Relaxed structures: P4/nmm SrHBr(001) on R3m InGaZnO4(11-20)

8 cells of SrHBr(001) on 3 of InGaZnO4(11-20), with [120] along [2-201]; the film is strained by +4.8% and −0.9% in the plane and −2.0% along its normal. The learned potential PET-MAD placed the film on the substrate, for up to three pairs of terminations. DFT then relaxed up to 6 Å on each side of the interface, with the rest of the substrate held and the rest of the film rigid, and the same atoms of each slab alone.

The interface (48 Br, 33 Ga, 48 H, 33 In, 132 O, 48 Sr and 33 Zn atoms), relaxed in r2SCAN+rVV10:
375
Lattice="-3.822 8.5737 0 -13.3769 -8.5737 0 0 0 51.84" pbc="T T F"
O -15.221 -4.394 6.71
O -9.488 -4.394 6.71
O -15.274 -0.741 6.74
O -9.541 -0.741 6.74
O -3.808 -0.741 6.74
O -7.577 4.18 6.71
O -13.064 -6.434 6.82
O -11.153 2.14 6.82
O -5.42 2.14 6.82
O -11.594 -2.841 6.853
O -5.861 -2.841 6.853
O -3.95 5.733 6.853
In -11.442 -5.138 6.968
Ga -15.481 -2.555 6.981
Ga -9.748 -2.555 6.981
Ga -4.015 -2.555 6.981
In -9.531 3.436 6.968
In -3.798 3.436 6.968
Zn -13.01 -8.293 7.079
Zn -11.1 0.28 7.079
Zn -5.367 0.28 7.079
O -12.35 -0.506 8.348
O -6.617 -0.506 8.348
O -0.884 -0.506 8.348
O -10.463 -6.574 8.38
In -14.308 -5.524 8.381
Zn -14.282 -0.008 8.362
Zn -8.549 -0.008 8.362
Zn -2.816 -0.008 8.362
O -8.553 2 8.38
O -2.82 2 8.38
In -12.398 3.05 8.381
In -6.665 3.05 8.381
O -14.339 -2.477 8.525
Ga -12.453 -2.486 8.462
O -8.607 -2.477 8.525
Ga -6.72 -2.486 8.462
O -6.696 6.097 8.525
Ga -4.809 6.088 8.462
O -12.497 -4.435 8.694
O -10.586 4.138 8.694
O -4.853 4.138 8.694
O -13.399 -6.634 10.111
In -11.465 -5.611 10.137
O -9.589 -4.479 10.104
Ga -15.294 -2.521 10.142
Ga -9.561 -2.521 10.142
O -11.461 -2.397 10.119
O -5.728 -2.397 10.119
O -15.241 -0.502 10.074
O -9.508 -0.502 10.074
O -3.775 -0.502 10.074
Zn -17.178 -0.022 10.131
Zn -11.445 -0.022 10.131
Zn -5.712 -0.022 10.131
O -11.488 1.939 10.111
O -5.755 1.939 10.111
In -9.554 2.963 10.137
In -3.821 2.963 10.137
O -7.678 4.095 10.104
O -1.945 4.095 10.104
Ga -7.65 6.053 10.142
O -3.817 6.177 10.119
O -10.51 -6.6 11.767
In -14.332 -5.541 11.767
O -12.421 -4.467 11.767
O -14.332 -2.5 11.767
Ga -12.421 -2.518 11.767
O -8.599 -2.5 11.767
Ga -6.688 -2.518 11.767
O -12.421 -0.55 11.767
O -0.956 -0.55 11.767
O -6.688 -0.55 11.767
Zn -14.332 0.006 11.767
Zn -8.599 0.006 11.767
Zn -2.866 0.006 11.767
O -8.599 1.974 11.767
O -2.866 1.974 11.767
In -12.421 3.033 11.767
In -6.688 3.033 11.767
O -10.51 4.107 11.767
O -4.777 4.107 11.767
O -6.688 6.074 11.767
Ga -4.777 6.055 11.767
Zn -13.377 -8.567 13.422
O -13.377 -6.6 13.422
In -11.466 -5.541 13.422
O -9.555 -4.467 13.422
Ga -15.288 -2.518 13.422
O -11.466 -2.5 13.422
Ga -9.555 -2.518 13.422
O -5.733 -2.5 13.422
O -15.288 -0.55 13.422
O -9.555 -0.55 13.422
O -3.822 -0.55 13.422
Zn -11.466 0.006 13.422
Zn -5.733 0.006 13.422
O -11.466 1.974 13.422
O -5.733 1.974 13.422
In -9.555 3.033 13.422
In -3.822 3.033 13.422
O -7.644 4.107 13.422
O -1.911 4.107 13.422
Ga -7.644 6.055 13.422
O -3.822 6.074 13.422
O -10.51 -6.6 15.077
In -14.332 -5.541 15.077
O -12.421 -4.467 15.077
O -14.332 -2.5 15.077
Ga -12.421 -2.518 15.077
O -8.599 -2.5 15.077
Ga -6.688 -2.518 15.077
O -12.421 -0.55 15.077
O -0.956 -0.55 15.077
O -6.688 -0.55 15.077
Zn -14.332 0.006 15.077
Zn -8.599 0.006 15.077
Zn -2.866 0.006 15.077
O -8.599 1.974 15.077
O -2.866 1.974 15.077
In -12.421 3.033 15.077
In -6.688 3.033 15.077
O -10.51 4.107 15.077
O -4.777 4.107 15.077
O -6.688 6.074 15.077
Ga -4.777 6.055 15.077
Zn -13.377 -8.567 16.732
O -13.377 -6.6 16.732
In -11.466 -5.541 16.732
O -9.555 -4.467 16.732
Ga -15.288 -2.518 16.732
O -11.466 -2.5 16.732
Ga -9.555 -2.518 16.732
O -5.733 -2.5 16.732
O -15.288 -0.55 16.732
O -9.555 -0.55 16.732
O -3.822 -0.55 16.732
Zn -11.466 0.006 16.732
Zn -5.733 0.006 16.732
O -11.466 1.974 16.732
O -5.733 1.974 16.732
In -9.555 3.033 16.732
In -3.822 3.033 16.732
O -7.644 4.107 16.732
O -1.911 4.107 16.732
Ga -7.644 6.055 16.732
O -3.822 6.074 16.732
O -10.51 -6.6 18.387
In -14.332 -5.541 18.387
O -12.421 -4.467 18.387
O -14.332 -2.5 18.387
Ga -12.421 -2.518 18.387
O -8.599 -2.5 18.387
Ga -6.688 -2.518 18.387
O -12.421 -0.55 18.387
O -0.956 -0.55 18.387
O -6.688 -0.55 18.387
Zn -14.332 0.006 18.387
Zn -8.599 0.006 18.387
Zn -2.866 0.006 18.387
O -8.599 1.974 18.387
O -2.866 1.974 18.387
In -12.421 3.033 18.387
In -6.688 3.033 18.387
O -10.51 4.107 18.387
O -4.777 4.107 18.387
O -6.688 6.074 18.387
Ga -4.777 6.055 18.387
O -13.402 -6.657 20.003
In -11.463 -5.634 20.006
Ga -15.285 -2.523 20.017
O -11.446 -2.393 20.014
Zn -17.167 -0.033 20.028
Zn -5.676 -0.028 20.005
O -11.487 1.934 20.025
O -5.757 1.929 20.032
In -9.573 2.994 20.001
In -3.818 2.957 20.006
O -7.685 4.106 20.04
O -1.944 4.096 20.049
Ga -7.65 6.053 20.029
O -3.807 6.179 20.021
O -9.559 -4.472 20.11
Ga -9.549 -2.543 20.066
O -5.748 -2.397 20.055
O -15.223 -0.511 20.095
O -9.521 -0.529 20.054
O -3.763 -0.522 20.084
Zn -11.47 -0.023 20.056
O -12.522 -4.469 21.401
Zn -8.433 0.071 21.532
O -4.82 4.119 21.459
O -10.652 4.156 21.473
O -14.317 -2.459 21.63
Ga -12.431 -2.519 21.645
O -6.676 6.09 21.647
In -14.318 -5.577 21.719
Ga -6.739 -2.482 21.734
O -8.543 1.989 21.696
In -6.643 3.051 21.734
Ga -4.79 6.068 21.67
O -10.478 -6.624 21.762
O -8.666 -2.311 21.786
O -6.601 -0.496 21.806
O -0.86 -0.524 21.82
Zn -14.236 -0.058 21.822
Zn -2.795 -0.024 21.804
O -2.838 1.977 21.759
In -12.398 2.936 21.796
O -12.276 -0.531 21.87
In -11.487 -5.178 23.144
Zn -16.781 0.217 23.106
Zn -5.356 0.327 23.075
In -9.523 3.398 23.129
O -13.091 -6.488 23.233
O -11.537 -2.947 23.173
Ga -15.43 -2.606 23.201
O -11.039 2.01 23.211
In -3.752 3.394 23.194
O -3.896 5.713 23.24
Ga -7.803 5.992 23.226
O -5.826 -2.847 23.296
Zn -11.075 0.097 23.333
O -5.434 2.175 23.337
O -7.59 4.118 23.342
O -15.159 -4.441 23.437
Ga -9.714 -2.673 23.368
O -3.835 -0.74 23.391
O -9.496 -4.542 23.522
O -15.207 -0.794 23.498
O -9.79 -1.037 24.203
Br -7.662 1.318 25.792
Br -3.243 1.44 25.806
Br -7.732 -3.196 25.943
Br -12.155 1.045 25.911
Br -12.278 -3.277 26.045
Br -7.284 5.671 25.973
Br -12.427 -7.414 26.111
Br -3.116 5.512 26.185
Sr -9.881 -0.967 26.731
Sr -5.622 -0.916 27.091
Sr -5.386 3.349 27.145
Sr -10.131 -5.272 27.16
Sr -14.452 -5.239 27.166
Sr -14.229 -0.976 27.16
Sr -9.658 3.316 27.248
Sr -5.132 7.689 27.223
H -9.992 -3.095 28.363
H -5.689 -3.066 28.439
H -12.051 -0.987 28.394
H -7.749 -0.929 28.351
H -3.489 -0.869 28.433
H -9.793 1.162 28.378
H -5.507 1.199 28.399
H -11.813 3.29 28.444
H -7.515 3.359 28.446
H -12.282 -5.267 28.491
H -14.329 -3.101 28.497
H -16.374 -0.937 28.512
H -14.079 1.179 28.478
H -1.236 1.211 28.489
H -3.257 3.319 28.483
H -5.3 5.495 28.476
Sr -12.152 -3.087 29.698
Sr -7.907 -3.07 29.702
Sr -11.939 1.129 29.728
Sr -7.669 1.16 29.743
Sr -12.407 -7.37 29.77
Sr -3.352 1.221 29.804
Sr -7.4 5.507 29.793
Sr -3.099 5.479 29.751
Br -14.452 -5.236 30.891
Br -10.152 -5.236 30.891
Br -14.213 -0.95 30.891
Br -9.913 -0.95 30.891
Br -5.613 -0.95 30.891
Br -9.674 3.337 30.891
Br -5.374 3.337 30.891
Br -5.136 7.624 30.891
Br -12.421 -7.38 33.058
Br -12.182 -3.093 33.058
Br -7.882 -3.093 33.058
Br -11.943 1.194 33.058
Br -7.644 1.194 33.058
Br -3.344 1.194 33.058
Br -7.405 5.481 33.058
Br -3.105 5.481 33.058
Sr -14.451 -5.236 34.191
Sr -10.152 -5.236 34.191
Sr -14.213 -0.95 34.191
Sr -9.913 -0.95 34.191
Sr -5.613 -0.95 34.191
Sr -9.674 3.337 34.191
Sr -5.374 3.337 34.191
Sr -5.135 7.624 34.191
H -12.301 -5.236 35.523
H -14.332 -3.093 35.523
H -10.033 -3.093 35.523
H -5.733 -3.093 35.523
H -16.362 -0.95 35.523
H -12.062 -0.949 35.523
H -7.763 -0.95 35.523
H -3.463 -0.95 35.523
H -14.093 1.194 35.523
H -9.794 1.194 35.523
H -5.494 1.194 35.523
H -1.194 1.194 35.523
H -11.824 3.337 35.523
H -7.524 3.337 35.523
H -3.224 3.337 35.523
H -5.255 5.481 35.523
Sr -12.421 -7.38 36.855
Sr -12.182 -3.093 36.855
Sr -7.883 -3.093 36.855
Sr -11.944 1.194 36.855
Sr -7.644 1.194 36.855
Sr -3.344 1.194 36.855
Sr -7.405 5.481 36.855
Sr -3.105 5.481 36.855
Br -14.452 -5.236 37.988
Br -10.152 -5.236 37.988
Br -14.213 -0.95 37.988
Br -9.913 -0.95 37.988
Br -5.613 -0.95 37.988
Br -9.674 3.337 37.988
Br -5.374 3.337 37.988
Br -5.136 7.624 37.988
Br -12.421 -7.38 40.155
Br -12.182 -3.093 40.155
Br -7.882 -3.093 40.155
Br -11.943 1.194 40.155
Br -7.644 1.194 40.155
Br -3.344 1.194 40.155
Br -7.405 5.481 40.155
Br -3.105 5.481 40.155
Sr -14.455 -5.236 41.303
Sr -10.155 -5.236 41.303
Sr -14.216 -0.949 41.303
Sr -9.916 -0.949 41.303
Sr -5.616 -0.949 41.303
Sr -9.677 3.338 41.303
Sr -5.378 3.338 41.303
Sr -5.139 7.625 41.303
H -12.302 -5.235 42.611
H -14.335 -3.092 42.612
H -10.035 -3.092 42.612
H -5.735 -3.092 42.612
H -16.363 -0.948 42.611
H -12.063 -0.948 42.611
H -7.763 -0.948 42.611
H -3.463 -0.948 42.611
H -14.096 1.195 42.612
H -9.796 1.195 42.612
H -5.496 1.195 42.612
H -1.197 1.195 42.612
H -11.824 3.339 42.611
H -7.524 3.339 42.611
H -3.224 3.339 42.611
H -5.257 5.482 42.612
Sr -12.421 -7.378 43.913
Sr -12.182 -3.091 43.913
Sr -7.882 -3.091 43.913
Sr -11.943 1.196 43.913
Sr -7.643 1.196 43.913
Sr -3.343 1.196 43.913
Sr -7.404 5.483 43.913
Sr -3.105 5.483 43.913
Br -14.453 -5.235 45.152
Br -10.153 -5.235 45.152
Br -14.214 -0.948 45.152
Br -9.915 -0.948 45.152
Br -5.615 -0.948 45.152
Br -9.676 3.339 45.152
Br -5.376 3.339 45.152
Br -5.137 7.626 45.152

The strained slab of P4/nmm SrHBr(001) alone (48 Br, 48 H and 48 Sr atoms), relaxed in r2SCAN+rVV10:
144
Lattice="-3.822 8.5737 0 -13.3769 -8.5737 0 0 0 33.6" pbc="T T F"
Br -12.435 -7.381 7.173
Br -12.192 -3.088 7.174
Br -7.889 -3.084 7.174
Br -11.95 1.204 7.177
Br -7.655 1.196 7.175
Br -3.353 1.202 7.175
Br -7.414 5.486 7.173
Br -3.116 5.484 7.171
Sr -14.461 -5.232 8.412
Sr -10.159 -5.228 8.416
Sr -14.222 -0.945 8.415
Sr -9.919 -0.942 8.417
Sr -5.625 -0.946 8.415
Sr -9.683 3.342 8.415
Sr -5.383 3.345 8.412
Sr -5.142 7.632 8.411
H -12.313 -5.232 9.711
H -14.341 -3.09 9.712
H -10.041 -3.089 9.713
H -5.739 -3.09 9.714
H -16.372 -0.945 9.712
H -12.074 -0.944 9.712
H -7.773 -0.944 9.716
H -3.474 -0.945 9.711
H -14.101 1.198 9.711
H -9.801 1.199 9.714
H -5.503 1.197 9.712
H -1.202 1.196 9.712
H -11.834 3.344 9.714
H -7.534 3.343 9.711
H -3.236 3.342 9.713
H -5.263 5.486 9.712
Sr -12.43 -7.376 11.019
Sr -12.192 -3.089 11.02
Sr -7.889 -3.089 11.024
Sr -11.953 1.198 11.021
Sr -7.65 1.199 11.021
Sr -3.353 1.197 11.016
Sr -7.413 5.486 11.02
Sr -3.114 5.485 11.02
Br -14.463 -5.238 12.169
Br -10.163 -5.238 12.169
Br -14.224 -0.951 12.169
Br -9.925 -0.951 12.169
Br -5.625 -0.951 12.169
Br -9.686 3.336 12.169
Br -5.386 3.336 12.169
Br -5.147 7.623 12.169
Br -12.432 -7.381 14.335
Br -12.193 -3.094 14.335
Br -7.894 -3.094 14.335
Br -11.955 1.193 14.335
Br -7.655 1.193 14.335
Br -3.355 1.193 14.335
Br -7.416 5.48 14.335
Br -3.116 5.48 14.335
Sr -14.463 -5.238 15.469
Sr -10.163 -5.238 15.469
Sr -14.224 -0.951 15.469
Sr -9.924 -0.951 15.469
Sr -5.625 -0.951 15.469
Sr -9.685 3.336 15.469
Sr -5.386 3.336 15.469
Sr -5.147 7.623 15.469
H -12.313 -5.238 16.8
H -14.344 -3.094 16.8
H -10.044 -3.094 16.8
H -5.744 -3.094 16.8
H -16.374 -0.951 16.8
H -12.074 -0.951 16.8
H -7.774 -0.951 16.8
H -3.474 -0.951 16.8
H -14.105 1.193 16.8
H -9.805 1.193 16.8
H -5.505 1.193 16.8
H -1.206 1.193 16.8
H -11.835 3.336 16.8
H -7.535 3.336 16.8
H -3.236 3.336 16.8
H -5.266 5.479 16.8
Sr -12.433 -7.381 18.132
Sr -12.194 -3.094 18.132
Sr -7.894 -3.094 18.132
Sr -11.955 1.192 18.132
Sr -7.655 1.192 18.132
Sr -3.356 1.192 18.132
Sr -7.416 5.479 18.132
Sr -3.117 5.479 18.132
Br -14.463 -5.238 19.265
Br -10.163 -5.238 19.265
Br -14.224 -0.951 19.265
Br -9.925 -0.951 19.265
Br -5.625 -0.951 19.265
Br -9.686 3.336 19.265
Br -5.386 3.336 19.265
Br -5.147 7.623 19.265
Br -12.432 -7.381 21.432
Br -12.193 -3.094 21.432
Br -7.894 -3.094 21.432
Br -11.955 1.193 21.432
Br -7.655 1.193 21.432
Br -3.355 1.193 21.432
Br -7.416 5.48 21.432
Br -3.116 5.48 21.432
Sr -14.466 -5.237 22.58
Sr -10.166 -5.237 22.58
Sr -9.928 -0.95 22.58
Sr -14.227 -0.95 22.58
Sr -5.628 -0.95 22.58
Sr -9.689 3.337 22.58
Sr -5.389 3.337 22.58
Sr -5.15 7.624 22.58
H -12.313 -5.236 23.888
H -14.346 -3.093 23.889
H -10.046 -3.093 23.889
H -5.747 -3.093 23.889
H -16.374 -0.949 23.888
H -12.074 -0.949 23.888
H -7.774 -0.949 23.888
H -3.475 -0.949 23.888
H -14.107 1.194 23.889
H -9.807 1.194 23.889
H -5.508 1.194 23.889
H -1.208 1.194 23.889
H -11.835 3.338 23.888
H -7.536 3.338 23.888
H -3.236 3.338 23.888
H -5.269 5.481 23.889
Sr -12.432 -7.379 25.19
Sr -12.193 -3.092 25.19
Sr -7.894 -3.092 25.19
Sr -11.954 1.195 25.19
Sr -7.655 1.195 25.19
Sr -3.355 1.195 25.19
Sr -7.416 5.482 25.19
Sr -3.116 5.482 25.19
Br -14.465 -5.236 26.429
Br -10.165 -5.236 26.429
Br -14.226 -0.949 26.429
Br -9.926 -0.949 26.429
Br -5.626 -0.949 26.429
Br -9.687 3.337 26.429
Br -5.387 3.337 26.429
Br -5.149 7.624 26.429
